Relaxed structures from a DFT study of the coincidence interface of IrAl(110) with O-terminated α-quartz SiO2(0001)

They can include metastable forms and reference structures, such as a clean host or a free molecule. Learned potentials proposed many of the starting structures, and made any amorphous part.

A slab (Al44Ir44O72Si30), relaxed in r2SCAN with the first 18 atoms held:
190
Lattice="0 8.4671 0 -14.9678 0 0 0 0 30.2683" pbc="T T F"
Si -11.941 1.637 23.102
Si -6.952 1.637 23.102
Si -1.963 1.637 23.102
Si -14.436 5.871 23.102
Si -9.447 5.871 23.102
Si -4.458 5.871 23.102
O -10.46 1.874 23.741
O -5.471 1.874 23.741
O -0.482 1.874 23.741
O -12.955 6.107 23.741
O -7.966 6.107 23.741
O -2.976 6.107 23.741
O -12.955 1.139 24.268
O -7.966 1.139 24.268
O -2.976 1.139 24.268
O -10.46 5.372 24.268
O -5.471 5.372 24.268
O -0.482 5.372 24.268
Al -12.27 6.273 5.647
Al -6.308 6.282 5.648
Al -3.304 6.27 5.644
Al -0.285 6.278 5.648
Al -12.252 2.042 5.691
Al -9.283 2.045 5.68
Al -6.308 2.048 5.687
Al -3.308 2.044 5.669
Al -0.292 2.034 5.664
Al -9.283 6.284 5.657
Ir -7.792 4.162 5.845
Ir -4.793 4.159 5.839
Ir -1.785 4.159 5.845
Ir -4.801 8.393 5.849
Ir -1.796 8.386 5.837
Ir -13.773 4.154 5.858
Ir -10.787 4.154 5.86
Ir -13.762 8.392 5.86
Ir -10.78 8.393 5.866
Ir -7.787 8.406 5.869
Al -6.277 4.162 7.842
Al -3.281 8.392 7.839
Ir -13.769 2.04 7.903
Ir -10.754 2.039 7.927
Ir -4.805 2.037 7.909
Ir -1.796 2.04 7.877
Ir -7.799 2.072 7.935
Al -3.296 4.149 7.856
Al -0.294 4.15 7.884
Al -12.266 4.155 7.885
Al -9.307 4.169 7.857
Ir -13.758 6.27 7.886
Ir -10.787 6.29 7.895
Ir -7.801 6.283 7.892
Ir -4.807 6.281 7.873
Ir -1.795 6.26 7.873
Al -12.274 8.404 7.895
Al -9.271 8.409 7.89
Al -6.303 8.41 7.889
Al -0.301 8.39 7.87
Ir -7.79 4.207 9.917
Ir -4.81 4.152 9.94
Al -3.325 6.249 9.907
Al -0.28 6.29 9.913
Ir -4.745 8.397 9.944
Ir -1.822 8.382 9.946
Al -0.334 2.003 9.969
Al -12.255 2.068 9.968
Al -3.279 2.051 9.963
Ir -13.783 4.143 9.982
Ir -10.741 4.141 9.972
Ir -1.786 4.125 9.98
Al -12.254 6.252 9.979
Al -9.348 6.305 9.967
Al -6.29 6.309 9.984
Ir -13.75 8.383 9.981
Ir -10.77 8.43 9.986
Ir -7.784 8.439 9.976
Al -6.346 2.056 10.075
Al -9.23 2.034 10.172
Ir -1.845 6.207 11.876
Ir -13.819 2.038 11.96
Ir -4.739 2.102 12.006
Ir -4.758 6.138 12.016
Ir -10.845 6.185 12.018
Ir -13.762 6.315 11.997
Ir -7.919 6.526 11.999
Ir -1.79 1.989 12.075
Ir -10.87 2.276 12.158
Al -9.117 4.172 12.156
Ir -6.428 4.162 12.159
Al -5.972 8.301 12.152
Ir -12.316 0.066 12.307
Ir -0.258 4.271 12.318
Ir -3.273 8.318 12.47
Ir -7.703 1.494 12.558
Al -3.158 4.07 12.585
Al -0.475 8.292 12.598
Al -9.809 8.422 12.735
Al -12.529 4.194 12.812
Al -0.293 2.504 13.969
Al -6.87 5.748 14.043
Al -2.946 6.396 14.078
Al -6.378 2.937 14.169
Al -13.3 7.388 14.204
Al -3.992 1.191 14.304
O -3.178 4.574 14.444
O -14.966 8.137 14.539
Al -11.038 2.522 14.614
Al -7.965 0.334 14.69
O -12.336 3.848 14.696
O -9.7 8.353 14.783
O -6.924 7.235 15.128
O -4.796 2.705 15.173
O -7.247 4.317 15.156
O -9.542 2.934 15.38
O -4.665 0.124 15.482
O -14.577 2.726 15.524
O -2.109 6.805 15.521
O -12.126 7.227 15.468
Si -3.787 3.872 15.798
Si -1.032 7.926 15.85
Si -13.47 3.818 15.932
Si -10.895 8.13 15.913
O -11.537 1.227 16.139
Si -8.549 3.929 16.125
O -1.818 0.861 16.16
Si -5.934 8.032 16.209
O -14.163 5.232 16.273
O -7.13 0.761 16.425
O -4.65 5.013 16.518
O -9.315 5.28 16.504
O -2.693 3.17 16.746
O -0.067 7.531 17.075
O -12.549 3.355 17.179
O -10.136 7.62 17.234
O -7.807 3.165 17.335
Si -2.108 1.811 17.487
O -5.535 7.245 17.509
Si -14.532 6.089 17.645
Si -12.027 1.912 17.674
Si -7.226 1.761 17.841
Si -9.583 6.194 17.839
Si -4.744 5.876 17.916
O -5.717 1.829 18.324
O -0.734 1.999 18.281
O -13.213 1.147 18.422
O -3.242 1.186 18.441
O -3.273 6.14 18.445
O -10.658 1.971 18.473
O -0.754 5.399 18.475
O -13.189 6.25 18.484
O -8.152 6.305 18.545
O -10.696 5.507 18.743
O -8.232 1.051 18.831
O -5.749 5.136 18.899
Si -14.578 1.416 19.333
Si -4.552 1.373 19.409
Si -2.062 5.628 19.43
Si -12.107 5.65 19.543
Si -9.651 1.326 19.595
Si -7.141 5.587 19.625
O -0.053 0.02 19.977
O -12.527 4.195 20.046
O -7.749 4.188 20.102
O -2.485 4.215 20.051
O -10.175 8.36 20.057
O -4.992 8.45 20.073
O -14.359 2.502 20.479
O -4.369 2.529 20.487
O -1.846 6.748 20.537
O -6.856 6.691 20.733
O -9.491 2.382 20.77
O -11.989 6.665 20.764
Si -0.924 7.886 21.246
Si -13.461 3.612 21.266
Si -3.448 3.641 21.256
Si -5.913 7.879 21.321
Si -8.569 3.576 21.377
Si -11.022 7.814 21.359
O -6.862 0.6 21.822
O -1.866 0.576 21.83
O -14.391 4.779 21.846
O -4.381 4.818 21.819
O -11.922 0.558 21.865
O -9.495 4.77 21.888
O -14.945 7.234 22.35
O -12.518 2.979 22.381
O -7.53 3.012 22.438
O -2.54 2.984 22.385
O -9.983 7.249 22.419
O -4.955 7.274 22.436

A slab (Al44Ir44O72Si30), relaxed in r2SCAN with the first 18 atoms held:
190
Lattice="0 8.4671 0 -14.9678 0 0 0 0 30.2683" pbc="T T F"
Si -11.941 1.637 23.102
Si -6.952 1.637 23.102
Si -1.963 1.637 23.102
Si -14.436 5.871 23.102
Si -9.447 5.871 23.102
Si -4.458 5.871 23.102
O -10.46 1.874 23.741
O -5.471 1.874 23.741
O -0.482 1.874 23.741
O -12.955 6.107 23.741
O -7.966 6.107 23.741
O -2.976 6.107 23.741
O -12.955 1.139 24.268
O -7.966 1.139 24.268
O -2.976 1.139 24.268
O -10.46 5.372 24.268
O -5.471 5.372 24.268
O -0.482 5.372 24.268
Al -12.316 2.21 5.625
Al -9.342 2.208 5.642
Al -3.392 2.205 5.641
Al -0.385 2.206 5.616
Al -12.338 6.439 5.609
Al -9.332 6.446 5.634
Al -3.391 6.437 5.64
Al -0.38 6.436 5.619
Al -6.361 2.21 5.665
Al -6.361 6.442 5.651
Ir -13.85 0.088 5.785
Ir -10.842 0.093 5.807
Ir -7.843 0.096 5.841
Ir -4.87 0.09 5.845
Ir -1.878 0.086 5.807
Ir -13.848 4.32 5.806
Ir -10.843 4.322 5.809
Ir -7.847 4.32 5.83
Ir -4.861 4.321 5.846
Ir -1.88 4.32 5.822
Al -12.369 0.1 7.795
Al -9.342 0.102 7.837
Al -3.346 0.085 7.823
Al -0.367 0.087 7.811
Ir -13.838 2.206 7.832
Ir -1.872 2.21 7.85
Al -12.33 4.327 7.819
Al -9.375 4.334 7.823
Al -6.345 4.33 7.843
Al -0.372 4.323 7.832
Ir -13.839 6.442 7.837
Ir -10.852 6.455 7.848
Al -6.369 0.097 7.871
Ir -10.835 2.209 7.874
Ir -7.87 2.226 7.907
Ir -4.875 2.201 7.914
Al -3.373 4.321 7.864
Ir -7.865 6.446 7.884
Ir -4.871 6.447 7.899
Ir -1.873 6.423 7.862
Ir -13.811 0.076 9.923
Ir -10.884 0.128 9.878
Ir -7.873 0.113 9.944
Ir -4.801 0.086 9.946
Ir -1.858 0.081 9.893
Al -12.358 2.246 9.937
Al -0.362 2.177 9.887
Ir -13.838 4.33 9.881
Ir -10.819 4.314 9.923
Ir -7.869 4.382 9.898
Al -12.322 6.411 9.923
Al -0.364 6.453 9.911
Al -6.435 2.211 10.038
Al -3.335 2.223 9.958
Ir -4.888 4.33 9.969
Ir -1.84 4.301 9.958
Al -3.38 6.406 9.962
Al -9.414 6.471 9.973
Al -6.353 6.461 10.032
Al -9.317 2.218 10.1
Ir -13.911 2.26 11.908
Ir -1.884 6.434 11.914
Ir -1.762 2.189 11.983
Ir -4.841 2.294 11.978
Ir -10.959 6.333 11.994
Ir -13.796 6.491 11.957
Ir -10.945 2.459 12.093
Al -9.213 4.365 12.148
Ir -7.967 6.717 12.097
Al -5.994 8.447 12.107
Al -9.84 0.156 12.169
Ir -6.559 4.262 12.164
Ir -4.791 6.242 12.205
Ir -3.237 0.129 12.345
Ir -12.433 0.277 12.296
Ir -0.302 4.474 12.275
Ir -7.746 1.666 12.442
Al -0.468 0.047 12.648
Al -3.191 4.252 12.575
Al -12.607 4.331 12.844
Al -6.792 5.786 14.067
Al -8.148 8.297 14.148
Al -4.124 1.374 14.18
Al -6.459 2.979 14.186
Al -1.047 3.285 14.196
Al -3.579 7.147 14.222
Al -13.345 7.547 14.205
O -0.073 8.204 14.537
Al -11.09 2.542 14.598
O -2.725 3.959 14.59
O -12.462 3.831 14.676
O -9.734 8.418 14.833
O -4.858 2.704 15.242
O -7.245 4.358 15.168
O -6.999 7.248 15.19
O -4.685 8.444 15.189
O -9.616 3.08 15.32
O -2.277 6.911 15.347
O -14.873 2.944 15.445
O -12.17 7.309 15.441
Si -1.151 7.961 15.803
Si -13.617 3.846 15.892
Si -3.726 3.766 15.884
Si -10.912 8.181 15.907
O -11.579 1.283 16.122
Si -8.583 3.987 16.116
O -1.929 0.888 16.201
O -14.19 5.312 16.248
Si -5.972 8.121 16.153
O -4.514 5.09 16.356
O -6.889 0.936 16.482
O -9.303 5.367 16.492
O -0.235 7.513 17.049
O -2.84 3.134 17.053
O -12.746 3.315 17.148
O -7.853 3.216 17.325
O -10.239 7.656 17.271
O -5.386 7.324 17.379
Si -2.172 1.739 17.605
Si -14.582 6.121 17.632
Si -12.09 1.928 17.654
Si -4.71 5.907 17.803
Si -9.63 6.245 17.835
Si -7.189 1.845 17.857
O -0.768 1.933 18.335
O -13.233 1.11 18.422
O -3.272 6.102 18.434
O -3.289 1.062 18.537
O -10.723 2.023 18.459
O -5.739 2.01 18.5
O -0.76 5.376 18.482
O -13.24 6.307 18.471
O -8.211 6.365 18.573
O -5.808 5.194 18.708
O -10.745 5.501 18.699
O -8.26 1.096 18.764
Si -14.575 1.382 19.358
Si -2.069 5.607 19.434
Si -9.669 1.368 19.542
Si -4.589 1.375 19.489
Si -12.145 5.68 19.511
Si -7.151 5.599 19.562
O -12.573 4.228 20.023
O -10.177 8.406 20.043
O -0.039 8.452 20.005
O -7.715 4.188 20.059
O -2.482 4.199 20.073
O -5.076 8.437 20.077
O -14.348 2.482 20.489
O -1.867 6.742 20.533
O -4.312 2.468 20.609
O -9.491 2.419 20.724
O -6.833 6.63 20.729
O -11.986 6.689 20.732
Si -13.462 3.614 21.259
Si -8.544 3.586 21.339
Si -3.42 3.638 21.299
Si -11.012 7.829 21.337
Si -5.95 7.848 21.337
Si -0.944 7.874 21.254
O -1.877 0.582 21.825
O -4.374 4.816 21.826
O -11.922 0.553 21.874
O -6.903 0.556 21.856
O -14.396 4.773 21.854
O -9.458 4.776 21.88
O -12.504 2.982 22.366
O -7.513 2.999 22.399
O -2.493 3.023 22.434
O -9.983 7.241 22.398
O -0.006 7.227 22.367
O -4.963 7.271 22.443

A periodic cell (Al63Ir63O72Si30), relaxed in r2SCAN with the first 38 atoms held:
228
Lattice="0 8.4671 0 -14.9678 0 0 -0.5957 -0.9874 24.3808" pbc="T T T"
Al -13.631 1.872 0.315
Al -1.546 6.118 0.347
Al -4.336 1.842 0.51
Al -7.035 6.009 0.522
Al -10.235 1.601 0.929
Al -10.325 6.021 0.856
Al -1.376 1.679 1.048
Al -7.314 1.723 1.083
Al -13.239 5.797 1.122
Ir -11.656 3.868 1.235
Al -4.308 5.951 1.17
Ir -8.664 8.09 1.24
Ir -5.744 3.912 1.31
Ir -14.895 3.961 1.297
Ir -8.651 4.042 1.282
Ir -2.749 4.044 1.328
Ir -14.698 8.233 1.304
Ir -11.919 8.235 1.289
Ir -2.847 8.153 1.309
Ir -5.692 8.268 1.304
Si -12.256 1.558 22.589
Si -9.775 5.786 22.643
Si -7.332 1.705 22.841
Si -14.774 5.717 22.809
Si -2.221 1.683 22.885
Si -4.747 5.97 22.866
O -13.634 0.93 23.075
O -1.036 4.882 23.404
O -11.019 5.281 23.504
O -5.954 1.797 23.716
O -8.52 5.962 23.684
O -3.39 6.124 23.746
O -8.517 1.455 23.924
O -11.308 1.643 23.922
O -3.344 1.231 24.012
O -0.981 1.627 23.984
O -5.861 5.511 24.011
O -13.757 5.891 24.083
Ir -8.779 1.669 3.241
Al -13.242 3.771 3.175
Al -10.24 3.802 3.219
Ir -11.764 5.909 3.243
Al -10.27 8.024 3.16
Al -1.27 8.031 3.235
Ir -14.77 1.721 3.295
Ir -11.746 1.679 3.278
Ir -5.776 1.697 3.31
Ir -2.787 1.685 3.287
Al -7.262 3.812 3.261
Al -4.267 3.792 3.283
Al -1.302 3.824 3.317
Ir -14.748 5.914 3.281
Ir -8.779 5.927 3.275
Ir -5.783 5.922 3.288
Ir -2.768 5.947 3.334
Al -7.258 8.02 3.254
Al -13.281 8.054 3.302
Al -4.278 8.052 3.313
Al -13.258 1.699 5.332
Al -10.281 1.689 5.313
Al -7.273 1.693 5.332
Al -1.289 1.7 5.342
Al -13.272 5.926 5.319
Al -10.264 5.928 5.311
Al -7.283 5.93 5.33
Al -4.277 5.935 5.347
Al -4.271 1.696 5.362
Ir -14.746 3.805 5.399
Ir -11.767 3.811 5.362
Ir -8.772 3.793 5.363
Ir -5.772 3.81 5.397
Ir -2.786 3.814 5.411
Al -1.268 5.937 5.365
Ir -11.763 8.025 5.368
Ir -8.777 8.046 5.367
Ir -5.778 8.038 5.401
Ir -2.77 8.045 5.42
Ir -14.764 8.054 5.4
Ir -11.766 1.683 7.439
Ir -8.782 1.697 7.438
Ir -11.772 5.924 7.437
Ir -8.771 5.912 7.424
Ir -14.758 1.688 7.48
Ir -5.77 1.691 7.463
Ir -2.776 1.704 7.48
Al -13.263 3.812 7.509
Al -10.279 3.802 7.48
Al -7.263 3.806 7.483
Al -4.284 3.809 7.532
Al -1.266 3.811 7.514
Ir -14.754 5.934 7.472
Ir -5.771 5.924 7.462
Ir -2.776 5.92 7.477
Al -13.272 8.042 7.527
Al -10.278 8.045 7.473
Al -7.278 8.046 7.503
Al -4.254 8.051 7.521
Al -1.289 8.052 7.562
Ir -11.738 3.807 9.532
Al -10.259 5.936 9.51
Ir -8.799 8.054 9.51
Ir -5.765 8.056 9.546
Al -13.238 1.717 9.581
Al -10.302 1.688 9.602
Al -7.283 1.683 9.552
Al -4.269 1.695 9.638
Ir -14.77 3.828 9.569
Ir -8.738 3.82 9.555
Ir -5.816 3.824 9.6
Ir -2.77 3.815 9.575
Al -13.294 5.912 9.633
Al -4.259 5.948 9.597
Al -7.287 5.959 9.573
Al -1.283 5.959 9.638
Ir -14.738 8.043 9.622
Ir -11.771 8.039 9.558
Ir -2.797 8.065 9.593
Al -1.305 1.686 9.66
Ir -11.709 5.813 11.548
Ir -8.827 1.589 11.586
Ir -14.699 1.683 11.584
Ir -5.796 1.683 11.606
Ir -5.809 5.967 11.575
Ir -8.807 6.062 11.578
Al -7.276 -0.379 11.722
Ir -11.74 1.786 11.691
Al -4.234 3.892 11.75
Ir -14.791 5.966 11.722
Ir -2.78 6.047 11.667
Ir -2.879 1.61 11.773
Al -10.122 3.849 11.75
Ir -13.209 -0.406 11.918
Ir -7.357 3.784 11.956
Ir -1.235 3.795 11.969
Al -13.305 3.76 12.284
Al -10.487 7.915 12.291
Al -1.193 -0.348 12.404
Al -4.391 7.875 12.403
Al -7.24 5.779 13.601
Al -4.576 1.641 13.719
Al -10.079 1.662 13.691
Al -12.898 6.074 13.668
Al -1.125 2.245 13.945
Al -1.929 5.257 13.887
O -10.403 -0.056 14.135
O -13.138 4.281 14.095
O -4.822 -0.091 14.223
O -1.086 0.314 14.187
O -7.567 4.138 14.185
O -2.276 3.744 14.831
O -6.886 6.82 14.908
O -9.571 2.575 15.032
O -14.807 2.503 15.099
O -1.993 6.514 15.082
O -12.21 6.715 15.104
O -4.549 2.535 15.163
Si -5.869 -0.547 15.441
Si -11.192 -0.593 15.5
Si -13.785 3.651 15.5
Si -8.49 3.677 15.455
Si -1.338 -0.578 15.571
Si -3.528 3.527 15.876
O -6.698 0.744 15.953
O -9.261 4.987 16.007
O -11.972 0.68 16.097
O -14.54 4.931 16.145
O -4.295 4.897 16.229
O -2.254 0.446 16.435
O -12.643 3.14 16.536
O -15.041 7.477 16.527
O -7.482 3.162 16.611
O -10.057 7.408 16.553
O -4.983 7.39 16.68
Si -6.974 1.749 17.194
O -2.855 2.92 17.209
Si -9.522 6.03 17.209
Si -12.112 1.787 17.263
Si -14.593 6.092 17.268
Si -4.534 6.012 17.374
Si -2.252 1.494 17.666
O -10.671 2.003 17.962
O -5.617 1.971 18.045
O -13.152 6.29 17.956
O -8.149 6.291 18.02
O -8.133 1.164 18.158
O -0.771 1.733 18.223
O -10.643 5.457 18.219
O -3.166 6.277 18.166
O -13.159 1.277 18.392
O -5.653 5.532 18.432
O -0.668 5.613 18.42
O -3.244 0.956 18.816
Si -9.526 1.403 18.939
Si -12.04 5.718 18.983
Si -7.106 5.71 19.103
Si -14.523 1.442 19.235
Si -2.06 5.782 19.216
Si -4.702 1.475 19.277
O -9.948 -0.031 19.551
O -12.494 4.306 19.621
O -7.564 4.264 19.65
O -5.406 0.22 19.975
O -2.539 4.419 19.954
O -14.859 0.098 20.073
O -9.331 2.432 20.171
O -11.873 6.796 20.171
O -14.412 2.669 20.279
O -4.519 2.687 20.331
O -7.041 6.704 20.386
O -1.921 6.905 20.358
Si -10.858 -0.574 20.774
Si -8.483 3.632 20.816
Si -13.352 3.741 20.866
Si -3.549 3.763 21.029
Si -6.255 -0.552 21.087
Si -0.957 -0.523 21.114
O -11.642 0.671 21.398
O -9.446 4.745 21.444
O -14.145 4.966 21.538
O -1.935 0.609 21.742
O -4.514 4.864 21.724
O -7.273 0.455 21.816
O -9.978 7.229 21.944
O -12.418 3.047 21.975
O -7.534 3.069 22.009
O -2.674 3.046 22.194
O -5.215 7.354 22.206
O -15.19 7.197 22.327

A periodic cell (Al63Ir63O72Si30), relaxed in r2SCAN with the first 38 atoms held:
228
Lattice="0 8.4671 0 -14.9678 0 0 -0.5957 -0.9874 24.3808" pbc="T T T"
Al -13.631 1.872 0.315
Al -1.546 6.118 0.347
Al -4.336 1.842 0.51
Al -7.035 6.009 0.522
Al -10.235 1.601 0.929
Al -10.325 6.021 0.856
Al -1.376 1.679 1.048
Al -7.314 1.723 1.083
Al -13.239 5.797 1.122
Ir -11.656 3.868 1.235
Al -4.308 5.951 1.17
Ir -8.664 8.09 1.24
Ir -5.744 3.912 1.31
Ir -14.895 3.961 1.297
Ir -8.651 4.042 1.282
Ir -2.749 4.044 1.328
Ir -14.698 8.233 1.304
Ir -11.919 8.235 1.289
Ir -2.847 8.153 1.309
Ir -5.692 8.268 1.304
Si -12.256 1.558 22.589
Si -9.775 5.786 22.643
Si -7.332 1.705 22.841
Si -14.774 5.717 22.809
Si -2.221 1.683 22.885
Si -4.747 5.97 22.866
O -13.634 0.93 23.075
O -1.036 4.882 23.404
O -11.019 5.281 23.504
O -5.954 1.797 23.716
O -8.52 5.962 23.684
O -3.39 6.124 23.746
O -8.517 1.455 23.924
O -11.308 1.643 23.922
O -3.344 1.231 24.012
O -0.981 1.627 23.984
O -5.861 5.511 24.011
O -13.757 5.891 24.083
Ir -8.781 1.669 3.241
Al -13.244 3.77 3.173
Al -10.241 3.801 3.219
Ir -11.765 5.907 3.245
Al -10.27 8.022 3.159
Al -1.274 8.028 3.232
Ir -14.773 1.72 3.291
Ir -11.747 1.678 3.278
Ir -5.78 1.697 3.309
Ir -2.791 1.684 3.284
Al -7.264 3.81 3.262
Al -4.27 3.79 3.281
Al -1.305 3.824 3.313
Ir -14.751 5.914 3.279
Ir -8.781 5.924 3.28
Ir -5.788 5.921 3.29
Ir -2.773 5.947 3.333
Al -7.262 8.02 3.256
Al -13.281 8.051 3.3
Al -4.282 8.051 3.314
Al -13.262 1.699 5.326
Al -10.283 1.687 5.315
Al -7.277 1.69 5.332
Al -1.297 1.699 5.336
Al -13.275 5.924 5.316
Al -10.266 5.927 5.316
Al -7.287 5.929 5.337
Al -4.276 1.694 5.36
Ir -14.752 3.804 5.391
Ir -11.769 3.809 5.364
Ir -8.776 3.791 5.368
Ir -5.776 3.809 5.398
Ir -2.792 3.813 5.407
Al -4.284 5.935 5.351
Al -1.278 5.935 5.363
Ir -11.766 8.024 5.367
Ir -8.782 8.047 5.371
Ir -5.785 8.036 5.401
Ir -2.777 8.044 5.418
Ir -14.773 8.052 5.392
Ir -11.776 1.677 7.438
Ir -8.783 1.692 7.444
Ir -11.779 5.924 7.439
Ir -8.775 5.918 7.437
Ir -14.767 1.688 7.466
Ir -5.775 1.684 7.459
Ir -2.784 1.702 7.477
Al -13.274 3.811 7.497
Al -10.279 3.805 7.493
Al -7.268 3.809 7.484
Al -4.284 3.811 7.532
Al -1.275 3.81 7.505
Ir -14.763 5.931 7.462
Ir -5.78 5.929 7.467
Ir -2.787 5.919 7.48
Al -13.278 8.038 7.496
Al -10.284 8.041 7.48
Al -7.29 8.041 7.511
Al -4.265 8.046 7.522
Al -1.296 8.05 7.558
Ir -11.776 3.812 9.528
Ir -8.748 3.816 9.536
Ir -5.777 3.817 9.547
Al -10.259 5.918 9.52
Al -13.268 1.723 9.565
Al -10.31 1.72 9.576
Al -7.267 1.706 9.556
Al -4.264 1.693 9.643
Ir -14.788 3.828 9.559
Ir -2.759 3.815 9.578
Al -13.314 5.909 9.618
Al -7.297 5.93 9.603
Al -4.279 5.945 9.635
Al -1.286 5.967 9.635
Ir -14.719 8.041 9.579
Ir -5.793 8.048 9.552
Ir -11.752 8.051 9.606
Ir -8.818 8.064 9.553
Ir -2.814 8.057 9.581
Al -1.308 1.672 9.652
Ir -11.766 5.78 11.544
Ir -14.717 1.637 11.585
Ir -8.812 1.715 11.556
Ir -5.784 1.71 11.621
Ir -8.814 5.943 11.608
Ir -5.871 5.879 11.633
Al -7.332 -0.365 11.703
Ir -11.801 1.845 11.652
Al -10.212 3.838 11.737
Al -4.191 3.881 11.742
Ir -14.798 6.004 11.719
Ir -2.759 6.055 11.671
Ir -2.846 1.581 11.77
Ir -13.093 -0.408 11.956
Ir -10.497 -0.445 11.991
Ir -1.224 3.789 11.98
Al -7.315 3.64 12.275
Al -13.447 3.768 12.32
Al -1.16 -0.357 12.444
Al -4.443 7.835 12.381
Al -7.283 5.888 13.64
Al -9.931 1.551 13.684
Al -4.557 1.627 13.718
Al -12.9 6.076 13.693
Al -1.107 2.223 13.94
Al -1.923 5.258 13.89
O -7.571 4.167 14.116
O -13.168 4.283 14.111
O -10.322 -0.084 14.204
O -4.838 -0.106 14.216
O -1.068 0.3 14.215
O -2.271 3.748 14.83
O -9.511 2.561 15
O -6.924 6.851 14.99
O -14.813 2.493 15.116
O -1.987 6.507 15.095
O -12.181 6.682 15.12
O -4.528 2.52 15.164
Si -8.467 3.688 15.435
Si -11.173 -0.612 15.509
Si -5.86 -0.531 15.467
Si -13.794 3.641 15.521
Si -1.332 -0.591 15.595
Si -3.517 3.525 15.875
O -6.667 0.773 15.968
O -9.237 4.996 15.98
O -11.985 0.649 16.106
O -14.547 4.914 16.18
O -4.297 4.89 16.231
O -2.253 0.434 16.454
O -12.64 3.123 16.539
O -7.43 3.197 16.573
O -10.068 7.396 16.603
O -15.038 7.463 16.553
O -4.962 7.393 16.69
Si -6.952 1.786 17.196
O -2.844 2.921 17.209
Si -9.511 6.012 17.213
Si -12.115 1.764 17.261
Si -14.581 6.082 17.294
Si -4.518 6.008 17.377
Si -2.246 1.496 17.673
O -10.672 1.991 17.955
O -13.129 6.277 17.958
O -8.136 6.27 18.019
O -8.126 1.216 18.148
O -5.603 2.004 18.058
O -0.764 1.736 18.225
O -10.623 5.405 18.217
O -3.142 6.266 18.156
O -13.156 1.267 18.402
O -5.634 5.536 18.443
O -0.645 5.611 18.46
O -3.238 0.966 18.827
Si -9.522 1.415 18.936
Si -12.016 5.7 18.981
Si -7.092 5.703 19.108
Si -14.52 1.437 19.241
Si -2.053 5.775 19.227
Si -4.699 1.479 19.287
O -9.918 -0.02 19.562
O -12.488 4.299 19.627
O -7.546 4.256 19.654
O -5.415 0.216 19.959
O -2.546 4.41 19.954
O -14.869 0.09 20.071
O -9.341 2.448 20.167
O -11.836 6.789 20.156
O -14.408 2.661 20.288
O -4.521 2.674 20.36
O -7.04 6.699 20.389
O -1.935 6.897 20.373
Si -10.841 -0.569 20.774
Si -8.48 3.637 20.816
Si -13.35 3.739 20.87
Si -3.549 3.76 21.038
Si -6.253 -0.552 21.084
Si -0.965 -0.527 21.116
O -11.644 0.668 21.395
O -9.441 4.756 21.437
O -14.145 4.965 21.539
O -1.94 0.609 21.742
O -4.515 4.863 21.726
O -7.268 0.458 21.812
O -12.416 3.049 21.981
O -7.54 3.07 22.012
O -9.975 7.235 21.954
O -2.667 3.051 22.201
O -5.211 7.355 22.202
O -15.192 7.197 22.328
